Relaxed point defects in Ti3N2Ge2 (P63/mmc)

Each is one defect in a periodic cell, named by the atoms that it adds and removes. Nearby atoms may have rearranged, and its site needn't be the most stable one. Unless it was free, the lattice is the bulk crystal's, which may come from another functional.

One Ge vacancy (Ge35N36Ti54), relaxed in r2SCAN:
125
Lattice="-9.0279 0 0 4.5139 -7.8184 0 0 0 22.4785" pbc="T T T"
Ti -1.5 -7.814 0.006
Ti 1.5 -7.814 0.006
Ti -3.004 -5.21 0.006
Ti 0 -5.212 0.015
Ti 3.004 -5.21 0.006
Ti -4.514 -2.606 0.026
Ti -1.504 -2.612 0.006
Ti 1.504 -2.612 0.006
N -3.002 -6.945 1.203
N 0 -6.944 1.242
N 3.002 -6.945 1.203
N -4.514 -4.358 1.242
N -1.5 -4.346 1.242
N 1.5 -4.346 1.242
N -6.031 -1.73 1.242
N -2.997 -1.73 1.242
N 0 -1.746 1.203
Ti -4.514 -6.095 2.335
Ti -7.535 -0.862 2.335
Ti -1.492 -0.862 2.335
Ti -1.52 -6.09 2.425
Ti 1.52 -6.09 2.425
Ti -6.028 -3.48 2.411
Ti -3 -3.48 2.411
Ti 0 -3.457 2.425
Ti -4.514 -0.858 2.411
Ge -5.9 -5.349 4.398
Ge -3.128 -5.349 4.398
Ge 0 -5.212 4.398
Ge -4.514 -2.606 4.393
Ge -7.582 -2.435 4.398
Ge -1.446 -2.435 4.398
Ge -6.196 -0.034 4.398
Ge -2.832 -0.034 4.398
Ge 0 0 6.69
Ge -5.985 -5.252 6.831
Ge -3.043 -5.252 6.831
Ge 0 -5.212 6.824
Ge -7.541 -2.558 6.831
Ge -4.514 -2.606 6.827
Ge -1.487 -2.558 6.831
Ge -6.07 -0.009 6.831
Ge -2.958 -0.009 6.831
Ti -1.512 -6.085 8.832
Ti 1.512 -6.085 8.832
Ti -6.023 -3.477 8.835
Ti -3.005 -3.477 8.835
Ti 0 -3.466 8.832
Ti -4.514 -0.864 8.835
Ti -4.514 -6.092 8.87
Ti -7.532 -0.863 8.87
Ti -1.495 -0.863 8.87
N -3.008 -6.949 10.027
N 0 -6.948 10.012
N 3.008 -6.949 10.027
N -4.514 -4.341 10.015
N -1.503 -4.345 10.012
N 1.503 -4.345 10.012
N -6.017 -1.739 10.015
N -3.011 -1.739 10.015
N 0 -1.738 10.027
Ti -1.504 -7.817 11.244
Ti 1.504 -7.817 11.244
Ti -3.008 -5.212 11.244
Ti 0 -5.212 11.231
Ti 3.008 -5.212 11.244
Ti -4.514 -2.606 11.224
Ti -1.504 -2.608 11.244
Ti 1.504 -2.608 11.244
Ti 0 0 11.254
N -4.514 -6.078 12.467
N -1.504 -6.08 12.46
N 1.504 -6.08 12.46
N -6.018 -3.475 12.462
N -3.01 -3.475 12.462
N 0 -3.476 12.46
N -7.52 -0.87 12.467
N -4.514 -0.869 12.462
N -1.507 -0.87 12.467
Ti -3.01 -6.95 13.646
Ti 0 -6.947 13.641
Ti 3.01 -6.95 13.646
Ti -4.514 -4.342 13.644
Ti -1.503 -4.345 13.641
Ti 1.503 -4.345 13.641
Ti -6.017 -1.738 13.644
Ti -3.011 -1.738 13.644
Ti 0 -1.737 13.646
Ge -1.502 -7.817 15.643
Ge 1.502 -7.817 15.643
Ge -3.007 -5.211 15.643
Ge 0 -5.212 15.643
Ge 3.007 -5.211 15.643
Ge -4.514 -2.606 15.645
Ge -1.505 -2.609 15.643
Ge 1.505 -2.609 15.643
Ge 0 0 15.644
Ge -3.008 -5.211 18.079
Ge 0 -5.212 18.082
Ge 3.008 -5.211 18.079
Ge -4.514 -2.606 18.081
Ge -1.505 -2.608 18.079
Ge 1.505 -2.608 18.079
Ge -6.017 0 18.079
Ge -3.011 0 18.079
Ge 0 0 18.078
Ti -3.007 -6.948 20.071
Ti 0 -6.948 20.077
Ti 3.007 -6.948 20.071
Ti -4.514 -4.345 20.073
Ti -1.503 -4.345 20.077
Ti 1.503 -4.345 20.077
Ti -6.02 -1.737 20.073
Ti -3.008 -1.737 20.073
Ti 0 -1.741 20.071
N -4.514 -6.08 21.254
N -1.499 -6.078 21.261
N 1.499 -6.078 21.261
N -6.013 -3.471 21.258
N -3.015 -3.471 21.258
N 0 -3.481 21.261
N -7.522 -0.869 21.254
N -4.514 -0.876 21.258
N -1.506 -0.869 21.254
Ti 0 0 22.458
